Relaxed structures from a DFT study of a Si dangling bond (backed by two C and one N) near the interface of nitrided SiO2 on 4H-SiC(11-20)

They can include metastable forms and reference structures, such as a clean host or a free molecule. Learned potentials proposed many of the starting structures, and made any amorphous part.

A reaction's end (C68H5N12O60Si107, net moment 1 μB), relaxed in HSE06:
252
Lattice="10.6618 0 0 0 10.0772 0 0.2082 1.0451 27.3764" pbc="T T T"
Si 2.632 0.171 0.616
C 2.722 2.132 0.585
Si 8.013 0.406 0.741
Si 0.949 2.884 0.657
Si 9.951 5.389 0.696
Si 6.199 7.818 0.729
C 6.302 9.691 0.719
Si 6.263 2.855 0.804
Si 4.591 5.286 0.802
Si 0.938 7.845 0.787
N 7.847 2.152 0.93
N 0.873 4.645 0.87
N 6.211 4.605 0.919
N 4.63 7.036 0.928
N 10.015 7.137 0.918
N 1.006 9.606 0.87
C 0.038 2.129 2.147
C 8.934 4.669 2.135
C 3.619 9.659 2.14
Si 0.075 0.24 2.185
Si 5.375 0.264 2.214
Si 3.58 2.745 2.218
Si 8.909 2.778 2.19
C 3.58 4.642 2.236
Si 1.817 5.274 2.217
Si 7.165 5.285 2.213
C 1.878 7.154 2.232
C 7.208 7.172 2.165
Si 3.649 7.753 2.222
Si 8.983 7.799 2.194
C 8.963 9.702 2.167
C 5.343 2.146 2.262
Si 2.718 0.219 3.719
Si 8.069 0.249 3.741
C 2.69 2.118 3.738
Si 0.916 2.752 3.732
Si 9.822 5.284 3.733
Si 6.3 7.799 3.741
C 6.287 9.691 3.738
C 8.061 2.152 3.76
Si 6.27 2.768 3.773
C 0.933 4.645 3.758
C 6.284 4.662 3.77
Si 4.495 5.275 3.773
C 4.52 7.176 3.777
C 9.833 7.185 3.758
Si 0.959 7.795 3.762
C 0.938 9.687 3.75
Si 0.059 0.241 5.288
Si 5.393 0.24 5.277
C 0.047 2.134 5.281
C 5.378 2.135 5.294
Si 3.598 2.751 5.281
Si 8.937 2.763 5.294
C 3.603 4.641 5.296
C 8.938 4.652 5.277
Si 1.827 5.274 5.29
Si 7.165 5.285 5.296
C 1.844 7.171 5.292
C 7.177 7.178 5.281
Si 3.621 7.798 5.296
Si 8.95 7.801 5.29
C 3.614 9.687 5.27
C 8.945 9.69 5.281
C 2.714 2.133 6.823
C 8.045 2.138 6.828
Si 0.939 2.757 6.818
Si 6.269 2.762 6.825
C 0.941 4.646 6.824
C 6.273 4.651 6.828
Si 4.497 5.278 6.827
Si 9.831 5.282 6.817
C 4.506 7.174 6.831
C 9.838 7.175 6.821
Si 0.951 7.798 6.822
Si 6.281 7.8 6.814
C 0.947 9.686 6.828
C 6.277 9.688 6.814
Si 2.721 10.318 6.816
Si 8.054 10.321 6.818
C 1.842 7.173 8.35
C 7.173 7.176 8.344
Si 5.386 10.321 8.347
C 5.378 2.137 8.352
C 10.712 2.133 8.355
Si 3.603 2.759 8.363
Si 8.936 2.759 8.362
C 3.606 4.648 8.36
C 8.939 4.648 8.353
Si 1.831 5.279 8.356
Si 7.165 5.283 8.357
Si 3.616 7.799 8.362
Si 8.948 7.798 8.351
C 3.61 9.689 8.357
C 8.944 9.687 8.354
Si 10.72 10.318 8.368
C 2.71 2.135 9.907
C 8.041 2.136 9.897
Si 0.931 2.754 9.895
Si 6.265 2.763 9.883
C 0.938 4.643 9.888
C 6.273 4.652 9.89
Si 4.5 5.282 9.889
Si 9.825 5.276 9.89
C 4.513 7.178 9.897
C 9.842 7.17 9.879
Si 0.957 7.795 9.882
Si 6.288 7.802 9.876
C 0.948 9.685 9.916
C 6.279 9.689 9.874
Si 2.723 10.316 9.902
Si 8.056 10.32 9.89
C 5.379 2.147 11.41
C 10.702 2.128 11.428
Si 8.92 2.747 11.444
Si 3.592 2.764 11.447
C 8.923 4.641 11.433
C 3.619 4.657 11.423
Si 1.835 5.269 11.415
Si 7.151 5.287 11.426
C 1.853 7.175 11.399
C 7.181 7.183 11.402
Si 3.633 7.799 11.439
Si 8.967 7.8 11.409
C 3.612 9.696 11.446
C 8.942 9.691 11.428
Si 5.399 10.324 11.404
Si 10.718 10.309 11.467
Si 9.846 5.285 12.938
C 9.893 7.173 12.933
C 6.295 9.692 12.942
C 2.666 2.144 13.026
C 8.012 2.122 13.008
Si 0.891 2.722 12.991
Si 6.245 2.77 12.962
C 0.93 4.625 12.957
C 6.266 4.66 13.001
Si 4.481 5.289 12.981
C 4.557 7.171 13.002
Si 0.998 7.79 12.951
Si 6.322 7.797 12.958
Si 2.707 10.337 12.991
Si 8.072 10.297 12.993
C 0.951 9.678 13.067
N 5.219 2.141 14.236
N 2.015 7.105 14.21
N 10.572 2.002 14.299
N 3.488 4.625 14.289
N 7.329 7.138 14.25
N 9.011 9.579 14.328
Si 1.882 5.373 14.384
Si 7.244 5.383 14.444
Si 8.939 7.817 14.407
Si 5.347 10.457 14.359
Si 8.99 2.773 14.492
Si 3.642 2.876 14.455
C 9.001 4.681 14.528
Si 3.586 7.819 14.462
C 3.651 9.685 14.466
Si 10.595 10.332 14.553
H 3.142 10.041 15.371
O 6.333 10.124 15.583
O 0.919 5.164 15.701
O 9.65 7.122 15.716
O 6.472 4.932 15.789
Si 9.986 5.516 15.895
O 4.149 7.305 15.895
O 3.149 2.534 15.988
O 0.434 9.924 16.078
H 8.624 2.336 17.029
O 4.158 4.689 17.092
Si 5.74 5.043 17.203
Si 6.345 10.002 17.165
Si 3.325 3.344 17.399
O 9.554 5.104 17.396
Si 4.614 7.566 17.416
O 5.091 9.093 17.597
O 7.722 9.337 17.61
H 8.887 2.271 17.725
O 5.835 6.557 17.741
Si 0.54 9.97 17.712
O 6.305 1.382 17.796
O 1.893 3.614 18.065
O 0.492 1.432 18.157
O 6.394 3.984 18.222
O 1.936 9.359 18.253
O 4.183 2.549 18.525
O 3.427 7.293 18.475
O 10.049 9.188 18.55
Si 5.79 2.573 18.718
Si 0.967 2.692 19.018
Si 9.876 5.036 18.974
Si 8.504 9.305 19.013
O 0.443 6.035 19.331
Si 2.741 8.469 19.342
O 10.312 3.541 19.406
O 7.902 8.042 19.814
O 8.62 5.507 19.89
O 8.244 10.613 19.941
O 3.931 9.292 20.058
O 6.287 2.353 20.221
O 1.814 2.242 20.31
O 1.794 7.884 20.517
Si 0.662 6.77 20.758
Si 8.438 6.869 20.769
Si 7.184 1.226 20.959
O 9.905 7.39 21.241
O 6.127 10.164 21.439
Si 4.548 9.78 21.463
O 3.731 1.04 21.814
Si 2.356 1.861 21.765
O 1.03 5.696 21.916
O 7.467 6.623 22.027
O 8.031 1.98 22.118
O 1.18 1.001 22.485
O 4.306 8.601 22.539
O 2.687 3.17 22.66
O 9.67 4.118 22.666
Si 8.31 3.284 23.046
O 6.993 4.232 22.951
Si 10.836 5.15 23.181
Si 6.839 5.811 23.293
O 5.306 6.326 23.553
Si 4.936 7.899 23.844
O 10.185 6.363 23.995
O 6.388 8.543 24.073
Si 1.021 10.86 24.079
Si 2.325 3.397 24.216
O 1.2 4.535 24.254
O 10.134 10.743 24.446
O 1.897 9.599 24.536
O 8.561 2.786 24.571
O 7.692 5.998 24.667
O 1.656 2.064 24.835
O 7.561 10.523 25.03
O 3.6 3.758 25.119
Si 9.098 6.665 25.128
O 3.996 8.239 25.13
O 8.883 8.263 25.061
Si 8.887 1.341 25.203
Si 7.429 8.937 25.213
Si 2.841 9.183 25.777
Si 4.044 3.999 26.647
O 9.535 6.134 26.594
O 6.906 8.408 26.639
O 3.385 10.495 26.628
O 9.159 1.334 26.789
H 0.42 3.62 26.797
O 1.885 8.379 26.805
O 5.593 3.477 26.854
O 4.115 5.623 26.871
H 5.971 11.082 27.205

A reaction's end (C68H5N12O60Si107, net moment 1 μB), relaxed in HSE06:
252
Lattice="10.6618 0 0 0 10.0772 0 0.2082 1.0451 27.3764" pbc="T T T"
Si 2.632 0.17 0.616
C 2.722 2.131 0.583
Si 8.012 0.404 0.741
Si 0.949 2.882 0.657
Si 9.951 5.388 0.695
Si 6.199 7.816 0.729
C 6.302 9.69 0.719
Si 6.262 2.853 0.803
Si 4.59 5.284 0.8
Si 0.938 7.843 0.787
N 7.846 2.151 0.93
N 0.873 4.643 0.87
N 6.21 4.603 0.918
N 4.63 7.034 0.927
N 10.015 7.135 0.918
N 1.006 9.604 0.87
C 0.038 2.127 2.146
C 8.934 4.667 2.134
C 3.619 9.657 2.14
Si 0.075 0.238 2.185
Si 5.375 0.262 2.214
Si 3.58 2.743 2.217
Si 8.909 2.776 2.19
C 3.58 4.64 2.236
Si 1.817 5.272 2.217
Si 7.164 5.283 2.213
C 1.878 7.152 2.232
C 7.208 7.17 2.165
Si 3.649 7.751 2.222
Si 8.983 7.798 2.194
C 8.963 9.7 2.167
C 5.343 2.144 2.261
Si 2.718 0.217 3.719
Si 8.069 0.248 3.741
C 2.69 2.116 3.737
Si 0.916 2.751 3.731
Si 9.822 5.283 3.733
Si 6.3 7.797 3.741
C 0.938 9.686 3.75
C 6.287 9.69 3.738
C 8.061 2.15 3.76
Si 6.27 2.766 3.773
C 0.933 4.644 3.757
C 6.284 4.66 3.769
Si 4.494 5.274 3.772
C 4.52 7.174 3.777
C 9.833 7.183 3.759
Si 0.958 7.793 3.762
Si 0.059 0.239 5.288
Si 5.393 0.238 5.277
C 0.047 2.132 5.281
C 5.378 2.133 5.294
Si 3.598 2.749 5.28
Si 8.937 2.761 5.295
C 3.603 4.639 5.296
C 8.938 4.65 5.277
Si 1.827 5.272 5.29
Si 7.165 5.283 5.296
C 1.844 7.169 5.292
C 7.177 7.176 5.281
Si 3.621 7.796 5.296
Si 8.951 7.8 5.29
C 3.614 9.685 5.269
C 8.945 9.688 5.282
C 2.714 2.132 6.823
C 8.045 2.136 6.829
Si 0.939 2.756 6.818
Si 6.269 2.76 6.825
C 0.941 4.644 6.824
C 6.274 4.649 6.828
Si 4.497 5.276 6.827
Si 9.831 5.28 6.817
C 4.506 7.172 6.83
C 9.838 7.173 6.822
Si 0.952 7.796 6.822
Si 6.281 7.798 6.814
C 0.947 9.685 6.828
C 6.277 9.686 6.814
Si 2.721 10.316 6.816
Si 8.054 10.319 6.819
C 7.174 7.174 8.344
Si 5.387 10.319 8.347
C 5.378 2.136 8.353
C 10.712 2.132 8.355
Si 3.603 2.758 8.363
Si 8.936 2.757 8.364
C 3.606 4.647 8.359
C 8.939 4.646 8.354
Si 1.831 5.277 8.356
Si 7.165 5.281 8.357
C 1.842 7.171 8.35
Si 3.616 7.798 8.362
Si 8.948 7.796 8.352
C 3.61 9.687 8.356
C 8.945 9.686 8.355
Si 10.72 10.316 8.369
C 2.711 2.133 9.907
C 8.041 2.134 9.9
Si 0.932 2.752 9.895
Si 6.265 2.762 9.883
C 0.939 4.641 9.888
C 6.274 4.651 9.891
Si 4.5 5.28 9.889
Si 9.825 5.274 9.891
C 4.513 7.177 9.897
C 9.843 7.169 9.88
Si 0.958 7.793 9.882
Si 6.288 7.8 9.877
C 0.948 9.683 9.916
C 6.28 9.688 9.874
Si 2.724 10.315 9.902
Si 8.056 10.318 9.891
C 5.38 2.146 11.411
C 10.703 2.127 11.428
Si 8.919 2.744 11.448
Si 3.592 2.763 11.447
C 8.924 4.639 11.434
C 3.62 4.655 11.423
Si 1.835 5.266 11.416
Si 7.152 5.285 11.426
C 1.854 7.173 11.4
C 7.181 7.181 11.402
Si 3.634 7.797 11.439
Si 8.967 7.798 11.411
C 3.613 9.694 11.445
C 8.943 9.69 11.43
Si 5.4 10.322 11.404
Si 10.719 10.307 11.467
Si 9.846 5.283 12.941
C 9.894 7.169 12.937
C 6.298 9.691 12.941
C 2.665 2.143 13.027
C 8.018 2.125 13.018
Si 0.889 2.718 12.993
Si 6.249 2.768 12.963
C 0.931 4.622 12.957
C 6.266 4.659 13.002
Si 4.481 5.288 12.981
C 4.558 7.17 13.002
Si 0.999 7.788 12.953
Si 6.323 7.796 12.958
Si 2.707 10.336 12.99
Si 8.074 10.297 12.995
C 0.952 9.677 13.067
N 5.221 2.139 14.236
N 2.018 7.103 14.211
N 10.571 2.003 14.301
N 3.489 4.623 14.289
N 7.331 7.136 14.25
N 9.014 9.577 14.329
Si 1.883 5.371 14.385
Si 7.247 5.381 14.445
Si 8.941 7.815 14.411
Si 5.347 10.455 14.356
Si 8.992 2.767 14.505
Si 3.643 2.874 14.454
C 9.002 4.67 14.527
Si 3.588 7.82 14.462
C 3.651 9.685 14.464
Si 10.598 10.332 14.552
H 3.143 10.041 15.369
O 6.335 10.116 15.577
O 0.92 5.161 15.701
O 9.647 7.113 15.72
H 8.405 2.271 15.769
O 6.473 4.938 15.792
Si 9.985 5.507 15.895
O 4.156 7.316 15.896
O 3.151 2.53 15.986
O 0.437 9.921 16.077
O 4.158 4.687 17.095
Si 5.738 5.05 17.206
Si 6.359 10.01 17.159
Si 3.331 3.337 17.398
O 9.558 5.082 17.396
Si 4.616 7.582 17.417
O 5.104 9.107 17.605
O 7.736 9.345 17.605
H 8.71 2.356 17.722
O 5.829 6.564 17.745
Si 0.534 9.979 17.711
O 6.341 1.401 17.771
O 0.451 1.446 18.14
O 1.901 3.6 18.069
O 6.396 3.997 18.228
O 1.938 9.396 18.262
O 4.199 2.536 18.513
O 3.42 7.317 18.467
O 10.056 9.182 18.552
Si 5.806 2.575 18.709
Si 0.963 2.684 19.017
Si 9.88 5.037 18.976
Si 8.51 9.3 19.012
O 0.439 6.05 19.322
Si 2.739 8.489 19.342
O 10.33 3.553 19.429
O 7.898 8.035 19.802
O 8.622 5.505 19.89
O 8.25 10.6 19.951
O 3.934 9.3 20.061
O 6.296 2.344 20.213
O 1.815 2.207 20.297
O 1.789 7.898 20.512
Si 0.659 6.782 20.751
Si 8.435 6.868 20.765
Si 7.19 1.222 20.961
O 9.9 7.397 21.237
O 6.129 10.166 21.447
Si 4.55 9.781 21.469
O 3.731 1.038 21.827
Si 2.352 1.852 21.761
O 1.027 5.705 21.907
O 7.464 6.624 22.023
O 8.035 1.982 22.117
O 1.176 0.994 22.483
O 4.308 8.597 22.538
O 2.676 3.168 22.648
O 9.673 4.121 22.666
O 6.996 4.232 22.949
Si 8.313 3.286 23.045
Si 0.177 5.156 23.175
Si 6.841 5.811 23.291
O 5.307 6.324 23.554
Si 4.937 7.897 23.845
O 10.188 6.368 23.993
O 6.389 8.541 24.074
Si 1.02 10.859 24.078
Si 2.324 3.398 24.208
O 1.207 4.543 24.246
O 10.133 10.74 24.447
O 1.897 9.6 24.537
O 8.564 2.786 24.57
O 7.696 5.998 24.663
O 1.652 2.068 24.828
O 7.56 10.523 25.03
O 3.599 3.754 25.114
Si 9.1 6.667 25.126
O 3.996 8.238 25.13
O 8.884 8.264 25.062
Si 8.887 1.341 25.203
Si 7.429 8.937 25.213
Si 2.841 9.183 25.777
Si 4.044 3.996 26.643
O 9.536 6.134 26.591
O 6.906 8.406 26.638
O 3.385 10.494 26.628
O 9.159 1.333 26.788
H 0.419 3.619 26.796
O 1.885 8.378 26.805
O 5.593 3.475 26.852
O 4.115 5.621 26.869
H 5.971 11.08 27.205
